Relaxed crystal structures

La2NiHfO6 (P21/c), relaxed in r2SCAN+U:
{"group": "P2_1/n", "cell": {"a": 5.649, "b": 5.757, "c": 8.04, "beta": 89.64}, "sites": [["La", "4e", 0.5109, 0.5442, 0.2514], ["Ni", "2c", 0, 0.5, 0], ["Hf", "2b", 0.5, 0, 0], ["O", "4e", 0.2065, 0.2034, 0.9518], ["O", "4e", 0.2969, 0.708, 0.9489], ["O", "4e", 0.4059, 0.9712, 0.2486]]}

NiTh(BO3)2 (R-3), relaxed in r2SCAN+U:
{"group": "R-3", "cell": {"a": 4.878, "c": 16.019}, "sites": [["Th", "3a", 0, 0, 0], ["Ni", "3b", 0, 0, 0.5], ["B", "6c", 0, 0, 0.2407], ["O", "18f", 0.2663, -0.029, 0.2444]]}

MgNi2(BO3)2 (Pnnm), relaxed in r2SCAN+U:
{"group": "Pnnm", "cell": {"a": 4.504, "b": 5.379, "c": 8.302}, "sites": [["Mg", "2a", 0, 0, 0], ["Ni", "4f", 0.5, 0, 0.3165], ["B", "4g", 0.544, 0.2549, 0], ["O", "4g", 0.249, 0.3198, 0], ["O", "8h", 0.701, 0.2027, 0.1405]]}

NiTi(BO3)2 (R-3), relaxed in r2SCAN+U:
{"group": "R-3", "cell": {"a": 4.638, "c": 14.449}, "sites": [["Ni", "3a", 0, 0, 0], ["Ti", "3b", 0, 0, 0.5], ["B", "6c", 0, 0, 0.2479], ["O", "18f", 0.289, -0.0151, 0.2474]]}

NiTi(BO3)2 (R-3), relaxed in r2SCANh:
{"group": "R-3", "cell": {"a": 4.618, "c": 14.388}, "sites": [["Ni", "3a", 0, 0, 0], ["Ti", "3b", 0, 0, 0.5], ["B", "6c", 0, 0, 0.248], ["O", "18f", 0.2895, -0.0152, 0.2474]]}

NiZr(BO3)2 (R-3), relaxed in r2SCAN+U:
{"group": "R-3", "cell": {"a": 4.741, "c": 15.043}, "sites": [["Ni", "3a", 0, 0, 0], ["Zr", "3b", 0, 0, 0.5], ["B", "6c", 0, 0, 0.253], ["O", "18f", 0.2899, -0.001, 0.251]]}

NiTa2O6 (P42/mnm), relaxed in r2SCAN+U:
{"group": "P4_2/mnm", "cell": {"a": 4.73, "c": 9.114}, "sites": [["Ni", "2a", 0, 0, 0], ["Ta", "4e", 0, 0, 0.3314], ["O", "4f", 0.31, 0.31, 0], ["O", "8j", 0.2971, 0.2971, 0.3255]]}

NiHf(BO3)2 (Pnn2), relaxed in r2SCAN+U:
{"group": "Pnn2", "cell": {"a": 4.549, "b": 5.425, "c": 8.425}, "sites": [["Ni", "2b", 0, 0.5, 0.19], ["Hf", "2b", 0, 0.5, 0.821], ["B", "4c", 0.5267, 0.2611, 0.0051], ["O", "4c", 0.2373, 0.3313, 0.0048], ["O", "4c", 0.667, 0.2236, 0.1488], ["O", "4c", 0.6732, 0.2306, 0.8624]]}

NiHf(BO3)2 (C2/c), relaxed in r2SCAN+U:
{"group": "C2/c", "cell": {"a": 8.796, "b": 8.157, "c": 5.098, "beta": 103.94}, "sites": [["Ni", "4e", 0, 0.9164, 0.25], ["Hf", "4e", 0, 0.3377, 0.25], ["B", "8f", 0.2875, 0.1305, 0.1965], ["O", "8f", 0.1253, 0.1194, 0.144], ["O", "8f", 0.3653, 0.2478, 0.371], ["O", "8f", 0.3663, 0.0493, 1.0278]]}
